Relaxed surfaces of CaNbO3 (Pnma)

Miller indices refer to the conventional cell with roughly a = 5.7 Å, b = 8.0 Å, c = 5.6 Å. A slab's termination, or an adsorbate's site, needn't be the most stable one. Unless it was free, the lattice is the bulk crystal's, which may come from another functional.

A (001) slab with O added as an adsorbate (Ca8Nb8O25), relaxed in RPBE with the first 28 atoms held:
41
Lattice="5.7186 0 0 0 8.0041 0 0 0 25.6646" pbc="T T F"
O 4.665 0.103 6.467
O 4.665 3.9 6.467
O 2.676 6.003 7.008
Ca 0.246 6.003 7.102
Ca 0.264 2.001 7.34
Nb 3.068 4.041 7.39
Nb 3.068 7.965 7.39
O 2.689 2.001 7.626
O 1.118 4.308 8.54
O 1.118 7.698 8.54
O 3.898 4.267 9.183
O 3.898 7.739 9.183
O 5.533 2.001 9.707
Nb 5.682 0.008 10.168
Ca 3.053 2.001 10.157
Nb 5.682 3.995 10.168
Ca 2.5 6.003 10.154
O 0.064 6.003 10.627
O 1.652 0.341 11.304
O 1.652 3.661 11.304
O 4.511 0.341 11.86
O 4.511 3.661 11.86
O 2.923 6.003 12.538
Nb 2.822 0.008 12.997
Ca 0.194 2.001 13.007
Nb 2.822 3.995 12.997
Ca 5.36 6.003 13.011
O 2.674 2.001 13.458
O 1.019 7.748 13.942
O 1.027 4.243 13.974
O 3.943 4.35 14.55
O 3.961 7.681 14.61
O 5.53 1.951 15.436
Nb 0.246 7.955 15.679
Nb 0.072 3.994 15.898
Ca 3.113 2.156 16.015
O 5.617 6.066 16.074
Ca 3.154 5.728 16.293
O 1.796 0.166 16.647
O 1.706 3.888 16.728
O 4.428 3.82 17.14

A (001) slab with Cl added as an adsorbate (Ca8ClNb8O24), relaxed in RPBE with the first 28 atoms held:
41
Lattice="5.7186 0 0 0 8.0041 0 0 0 25.6646" pbc="T T F"
O 4.665 0.103 6.467
O 4.665 3.9 6.467
O 2.676 6.003 7.008
Ca 0.246 6.003 7.102
Ca 0.264 2.001 7.34
Nb 3.068 4.041 7.39
Nb 3.068 7.965 7.39
O 2.689 2.001 7.626
O 1.118 4.308 8.54
O 1.118 7.698 8.54
O 3.898 4.267 9.183
O 3.898 7.739 9.183
O 5.533 2.001 9.707
Nb 5.682 0.008 10.168
Ca 3.053 2.001 10.157
Nb 5.682 3.995 10.168
Ca 2.5 6.003 10.154
O 0.064 6.003 10.627
O 1.652 0.341 11.304
O 1.652 3.661 11.304
O 4.511 0.341 11.86
O 4.511 3.661 11.86
O 2.923 6.003 12.538
Nb 2.822 0.008 12.997
Ca 0.194 2.001 13.007
Nb 2.822 3.995 12.997
Ca 5.36 6.003 13.011
O 2.674 2.001 13.458
O 1.021 4.239 13.942
O 1.014 7.764 13.931
O 3.933 4.293 14.649
O 3.936 7.669 14.621
O 5.524 1.963 15.439
Nb 0.224 7.965 15.712
Nb 0.142 4.012 15.767
Ca 3.113 2.031 15.935
O 5.622 6.032 15.979
Ca 3.126 5.935 16.203
O 1.765 3.906 16.568
O 1.802 0.107 16.658
Cl 4.481 3.739 17.894

A (001) slab with Cl added as an adsorbate (Ca8ClNb8O24), relaxed in RPBE with the first 28 atoms held:
41
Lattice="5.7186 0 0 0 8.0041 0 0 0 25.6646" pbc="T T F"
O 4.665 0.103 6.467
O 4.665 3.9 6.467
O 2.676 6.003 7.008
Ca 0.246 6.003 7.102
Ca 0.264 2.001 7.34
Nb 3.068 4.041 7.39
Nb 3.068 7.965 7.39
O 2.689 2.001 7.626
O 1.118 4.308 8.54
O 1.118 7.698 8.54
O 3.898 4.267 9.183
O 3.898 7.739 9.183
O 5.533 2.001 9.707
Nb 5.682 0.008 10.168
Ca 3.053 2.001 10.157
Nb 5.682 3.995 10.168
Ca 2.5 6.003 10.154
O 0.064 6.003 10.627
O 1.652 0.341 11.304
O 1.652 3.661 11.304
O 4.511 0.341 11.86
O 4.511 3.661 11.86
O 2.923 6.003 12.538
Nb 2.822 0.008 12.997
Ca 0.194 2.001 13.007
Nb 2.822 3.995 12.997
Ca 5.36 6.003 13.011
O 2.674 2.001 13.458
O 1.045 4.347 14.017
O 1.045 7.659 14.017
O 3.962 4.206 14.69
O 3.962 7.8 14.69
O 0.219 2.001 15.275
Nb 0.129 4.016 15.742
Nb 0.129 7.99 15.742
Ca 2.736 2.001 15.944
Ca 2.985 6.003 16.078
O 5.443 6.003 16.09
O 1.725 4.051 16.678
O 1.725 7.955 16.678
Cl 4.653 2.001 17.817

A (100) slab with O added as an adsorbate (Ca8Nb8O25), relaxed in RPBE with the first 28 atoms held:
41
Lattice="5.5889 0 0 0 8.0041 0 0 0 25.9495" pbc="T T F"
O 1.054 4.137 6.497
O 1.054 7.869 6.497
Ca 0.076 2.001 7.249
O 3.216 6.003 7.294
Nb 2.639 4.056 7.478
Ca 5.514 6.003 7.549
Nb 2.639 7.95 7.478
O 2.495 2.001 7.554
O 4.486 0.305 8.552
O 4.486 3.697 8.552
O 1.767 4.292 9.241
O 1.767 7.714 9.241
Ca 2.871 2.001 9.998
O 5.175 6.003 10.128
Nb 5.585 4.011 10.276
Nb 5.585 7.995 10.276
O 0.42 2.001 10.375
Ca 2.789 6.003 10.64
O 3.931 0.306 11.462
O 3.931 3.696 11.462
O 1.137 4.308 11.987
O 1.137 7.698 11.987
Ca 5.584 2.001 12.81
O 3.214 6.003 13.075
Nb 2.79 0.009 13.174
Nb 2.79 3.993 13.174
O 2.38 2.001 13.322
Ca 0.076 6.003 13.451
O 4.579 0.349 14.19
O 4.489 3.668 14.204
O 1.704 4.331 14.807
O 1.702 7.663 14.89
O 5.186 6.053 15.761
Nb 5.442 0.124 15.879
Ca 2.825 2.154 15.951
O 0.508 1.978 16.156
Nb 0.055 4.084 16.218
Ca 2.876 5.867 16.455
O 3.916 0.185 16.917
O 3.97 3.834 16.983
O 1.187 4.622 17.509

A (100) slab with Cl added as an adsorbate (Ca8ClNb8O24), relaxed in RPBE with the first 28 atoms held:
41
Lattice="5.5889 0 0 0 8.0041 0 0 0 25.9495" pbc="T T F"
O 1.054 4.137 6.497
O 1.054 7.869 6.497
Ca 0.076 2.001 7.249
O 3.216 6.003 7.294
Nb 2.639 4.056 7.478
Ca 5.514 6.003 7.549
Nb 2.639 7.95 7.478
O 2.495 2.001 7.554
O 4.486 0.305 8.552
O 4.486 3.697 8.552
O 1.767 4.292 9.241
O 1.767 7.714 9.241
Ca 2.871 2.001 9.998
O 5.175 6.003 10.128
Nb 5.585 4.011 10.276
Nb 5.585 7.995 10.276
O 0.42 2.001 10.375
Ca 2.789 6.003 10.64
O 3.931 0.306 11.462
O 3.931 3.696 11.462
O 1.137 4.308 11.987
O 1.137 7.698 11.987
Ca 5.584 2.001 12.81
O 3.214 6.003 13.075
Nb 2.79 0.009 13.174
Nb 2.79 3.993 13.174
O 2.38 2.001 13.322
Ca 0.076 6.003 13.451
O 4.565 0.292 14.204
O 4.57 3.688 14.18
O 1.703 4.325 14.922
O 1.731 7.69 14.884
O 5.213 5.985 15.781
Ca 2.726 1.966 15.935
Nb 5.431 3.923 15.904
Nb 5.493 8.003 16.022
O 0.416 2.011 16.077
Ca 2.875 6.052 16.395
O 3.889 0.209 16.875
O 3.88 3.849 16.92
Cl 1.126 7.278 18.15

A (100) slab with Cl added as an adsorbate (Ca8ClNb8O24), relaxed in RPBE with the first 28 atoms held:
41
Lattice="5.5889 0 0 0 8.0041 0 0 0 25.9495" pbc="T T F"
O 1.054 4.137 6.497
O 1.054 7.869 6.497
Ca 0.076 2.001 7.249
O 3.216 6.003 7.294
Nb 2.639 4.056 7.478
Ca 5.514 6.003 7.549
Nb 2.639 7.95 7.478
O 2.495 2.001 7.554
O 4.486 0.305 8.552
O 4.486 3.697 8.552
O 1.767 4.292 9.241
O 1.767 7.714 9.241
Ca 2.871 2.001 9.998
O 5.175 6.003 10.128
Nb 5.585 4.011 10.276
Nb 5.585 7.995 10.276
O 0.42 2.001 10.375
Ca 2.789 6.003 10.64
O 3.931 0.306 11.462
O 3.931 3.696 11.462
O 1.137 4.308 11.987
O 1.137 7.698 11.987
Ca 5.584 2.001 12.81
O 3.214 6.003 13.075
Nb 2.79 0.009 13.174
Nb 2.79 3.993 13.174
O 2.38 2.001 13.322
Ca 0.076 6.003 13.451
O 4.566 0.351 14.224
O 4.566 3.651 14.224
O 1.716 4.318 14.921
O 1.716 7.688 14.921
O 5.101 6.003 15.626
Ca 2.736 2.001 15.933
Nb 5.454 0.018 15.954
Nb 5.454 3.984 15.954
O 0.415 2.001 16.122
Ca 2.902 6.003 16.43
O 3.902 0.179 16.929
O 3.902 3.823 16.929
Cl 0.907 6.003 18.15
